Relaxed structures: P21/c Pt5Se4(001) on I-42m V3S(110)

2 cells of Pt5Se4(001) on 2 of V3S(110), with [010] along [001]; the film is strained by +0.5% and −2.5% in the plane and +1.4% along its normal. The learned potential PET-MAD placed the film on the substrate, for up to three pairs of terminations. DFT then relaxed up to 6 Å on each side of the interface, with the rest of the substrate held and the rest of the film rigid, and the same atoms of each slab alone.

The interface (30 Pt, 16 S, 24 Se and 48 V atoms), relaxed in r2SCAN+rVV10:
118
Lattice="4.5212 0 0 0 13.2685 0 0 0 43.2" pbc="T T F"
V 0.967 6.63 7.609
V 3.227 13.265 7.609
S 0.061 1.863 7.741
S 2.325 4.764 7.737
S 2.321 8.497 7.741
S 0.064 11.399 7.737
V 2.299 2.426 7.909
V 0.041 4.202 7.914
V 0.038 9.06 7.909
V 2.302 10.836 7.914
V 3.44 6.63 8.705
V 1.18 13.264 8.705
V 3.38 1.239 9.949
V 1.12 5.39 9.95
V 1.119 7.873 9.949
V 3.381 12.025 9.95
V 1.056 2.585 9.958
V 3.315 4.04 9.965
V 3.316 9.22 9.958
V 1.054 10.674 9.965
V 1.227 -0.001 11.178
V 3.487 6.633 11.178
S 0.015 1.897 11.897
S 2.277 4.738 11.903
S 2.276 8.531 11.897
S 0.016 11.373 11.903
V 2.261 2.373 12.305
V 0 4.261 12.305
V 0 9.007 12.305
V 2.261 10.896 12.305
V 3.428 0 12.589
V 1.167 6.634 12.589
V 1.167 0 13.911
V 3.428 6.634 13.911
V 0.012 2.392 14.186
V 2.264 4.295 14.222
V 2.265 9 14.21
V 4.517 10.898 14.209
S 2.275 1.925 14.615
S 0.003 4.726 14.702
S 0.007 8.542 14.661
S 2.259 11.344 14.662
V 3.429 0.013 15.329
V 1.202 6.653 15.415
V 1.049 1.242 16.487
V 3.405 2.704 16.498
V 1.068 12.087 16.541
V 1.151 4.056 16.624
V 3.363 5.476 16.63
V 3.34 7.895 16.599
V 1.112 9.319 16.566
V 3.374 10.678 16.587
V 3.41 0.061 17.77
V 1.201 6.716 17.989
S 2.22 1.984 18.357
S 4.48 8.684 18.52
S 2.235 11.437 18.511
S 0.067 4.762 18.592
V 4.483 2.414 18.859
V 2.327 4.275 18.869
V 2.249 9.129 18.855
V 4.496 11.044 18.927
V 0.999 0.052 19.008
V 3.386 6.708 19.252
Pt 1.174 7.666 20.911
Pt 1.091 1.215 21.148
Se 2.408 3.222 21.238
Se 2.537 9.655 21.256
Se 4.334 12.371 21.254
Se 4.161 5.887 21.504
Pt 2.675 0.061 22.9
Pt 4.054 2.321 22.936
Pt 4.21 8.842 22.88
Pt 1.206 11.106 22.863
Pt 1.102 4.543 22.983
Pt 2.586 6.762 23.065
Se 0.998 0.981 24.435
Se 2.771 3.652 24.535
Se 2.864 10.234 24.475
Se 0.944 7.653 24.576
Pt 4.226 12.22 24.776
Pt 4.119 5.637 24.899
Pt 1.902 2.321 26.55
Pt 1.902 8.955 26.55
Se 3.245 0.319 26.925
Se 0.546 4.321 26.865
Se 3.245 6.953 26.925
Se 0.546 10.955 26.865
Pt 3.39 3.431 28.448
Pt 3.39 10.065 28.448
Pt 0.369 1.236 28.468
Pt 1.874 5.674 28.495
Pt 0.369 7.87 28.468
Pt 1.874 12.308 28.495
Se 2.016 2.153 30.014
Se 2.016 8.788 30.014
Se 0.196 4.787 30.077
Se 0.196 11.421 30.077
Pt 3.363 0.153 30.391
Pt 3.363 6.788 30.391
Pt 1.102 3.482 32.095
Pt 1.102 10.117 32.095
Se 4.292 1.462 32.421
Se 2.487 5.449 32.429
Se 4.292 8.097 32.421
Se 2.487 12.084 32.429
Pt 1.174 0.146 33.993
Pt 2.584 2.401 33.957
Pt 4.142 4.564 34.039
Pt 1.174 6.78 33.993
Pt 2.584 9.035 33.957
Pt 4.142 11.198 34.039
Se 0.999 3.259 35.616
Se 0.999 9.893 35.616
Pt 4.141 1.272 35.705
Se 2.776 5.924 35.695
Pt 4.141 7.906 35.705
Se 2.776 12.558 35.695

The strained slab of P21/c Pt5Se4(001) alone (30 Pt and 24 Se atoms), relaxed in r2SCAN+rVV10:
54
Lattice="4.5212 0 0 0 13.2685 0 0 0 28" pbc="T T F"
Pt 1.145 1.265 6.741
Pt 1.145 7.899 6.741
Se 2.53 3.223 6.783
Se 2.53 9.858 6.783
Se 4.307 5.912 6.887
Se 4.307 12.546 6.887
Pt 1.164 4.594 8.446
Pt 1.164 11.229 8.446
Pt 2.704 0.144 8.516
Pt 4.142 2.374 8.486
Pt 2.704 6.778 8.516
Pt 4.142 9.008 8.486
Se 2.824 3.702 10.032
Se 2.824 10.336 10.032
Se 1.015 1.055 10.05
Se 1.015 7.69 10.05
Pt 4.205 5.672 10.381
Pt 4.205 12.306 10.381
Pt 1.935 2.371 12.079
Pt 1.935 9.005 12.079
Se 0.579 4.371 12.395
Se 0.579 11.005 12.395
Se 3.278 0.37 12.455
Se 3.278 7.004 12.455
Pt 0.403 1.287 13.997
Pt 3.423 3.481 13.977
Pt 1.908 5.724 14.024
Pt 0.403 7.921 13.997
Pt 3.423 10.115 13.977
Pt 1.908 12.358 14.024
Se 2.049 2.204 15.543
Se 2.049 8.838 15.543
Se 0.229 4.838 15.607
Se 0.229 11.472 15.607
Pt 3.396 0.204 15.92
Pt 3.396 6.838 15.92
Pt 1.135 3.533 17.625
Pt 1.135 10.167 17.625
Se 4.326 1.513 17.95
Se 2.521 5.5 17.958
Se 4.326 8.147 17.95
Se 2.521 12.134 17.958
Pt 1.208 0.196 19.523
Pt 2.617 2.451 19.486
Pt 1.208 6.831 19.523
Pt 2.617 9.086 19.486
Pt 4.175 4.615 19.568
Pt 4.175 11.249 19.568
Se 1.032 3.31 21.145
Se 1.032 9.944 21.145
Pt 4.174 1.322 21.234
Se 2.809 5.974 21.225
Pt 4.174 7.956 21.234
Se 2.809 12.609 21.225
